Relaxed structures: Fm-3m CaF2(111) on Fm-3m Na2O(111)

1 cell of CaF2(111) on 1 of Na2O(111), with [01-1] along [10-1]; the film is strained by +0.6% and +0.6% in the plane and −0.6% along its normal. The learned potential PET-MAD placed the film on the substrate, for up to three pairs of terminations. DFT then relaxed up to 6 Å on each side of the interface, with the rest of the substrate held and the rest of the film rigid, and the same atoms of each slab alone.

The interface (6 Ca, 12 F, 12 Na and 6 O atoms), relaxed in r2SCAN+rVV10:
36
Lattice="3.8615 0 0 -1.9308 3.3442 0 0 0 50.4" pbc="T T F"
Na -1.925 3.339 7.478
O 1.936 1.113 8.301
Na 0.006 2.228 9.107
Na 1.931 1.112 10.684
O 0.003 2.228 11.463
Na 0 0 12.251
Na 0 2.229 13.827
O 0 0 14.616
Na 1.931 1.115 15.404
Na 0 0 16.98
O 1.931 1.115 17.769
Na 0 2.229 18.557
Na 1.929 1.118 20.132
O -0.002 2.232 20.923
Na 3.858 0.002 21.696
Na 0 2.232 23.314
O 0 0.003 24.043
Na 1.932 1.118 24.668
F 0 2.233 25.918
Ca 0 0.003 26.574
F 1.931 1.118 27.312
F 0 0.004 28.914
Ca 1.931 1.118 29.672
F 0 2.233 30.442
F 1.93 1.118 32.006
Ca -0.001 2.233 32.778
F -0.001 0.004 33.55
F -0.001 2.233 35.121
Ca -0.001 0.004 35.893
F 1.93 1.119 36.666
F 0.001 0.003 38.238
Ca 1.929 1.115 39.014
F 0 2.234 39.787
F 1.933 1.123 41.333
Ca 0.002 2.235 42.112
F 0 0.009 42.91

The slab of Fm-3m Na2O(111) alone (12 Na and 6 O atoms), relaxed in r2SCAN+rVV10:
18
Lattice="3.8615 0 0 -1.9308 3.3442 0 0 0 30.72" pbc="T T F"
Na -1.925 3.339 6.653
O 1.936 1.113 7.476
Na 0.006 2.228 8.282
Na 1.931 1.112 9.859
O 0.003 2.228 10.638
Na 0 0 11.426
Na 0 2.229 13.002
O 0 0 13.791
Na 1.931 1.115 14.579
Na 0 0 16.155
O 1.931 1.115 16.944
Na 0 2.229 17.732
Na 1.929 1.115 19.313
O -0.002 2.23 20.101
Na 3.86 0.001 20.897
Na -0.003 2.231 22.479
O 3.859 0.002 23.269
Na 1.928 1.117 24.083

The strained slab of Fm-3m CaF2(111) alone (6 Ca and 12 F atoms), relaxed in r2SCAN+rVV10:
18
Lattice="3.8615 0 0 -1.9308 3.3442 0 0 0 30.24" pbc="T T F"
F 0.004 2.235 6.547
Ca 0.002 0.003 7.343
F 1.934 1.117 8.124
F 0.003 0.004 9.668
Ca 1.932 1.117 10.442
F 0.001 2.232 11.217
F 1.931 1.118 12.789
Ca 0 2.233 13.561
F 0 0.003 14.334
F 0 2.233 15.904
Ca 0 0.003 16.676
F 1.931 1.118 17.449
F 0.001 0.003 19.021
Ca 1.929 1.115 19.797
F 0.001 2.233 20.57
F 1.933 1.123 22.116
Ca 0.003 2.234 22.895
F 0 0.009 23.693
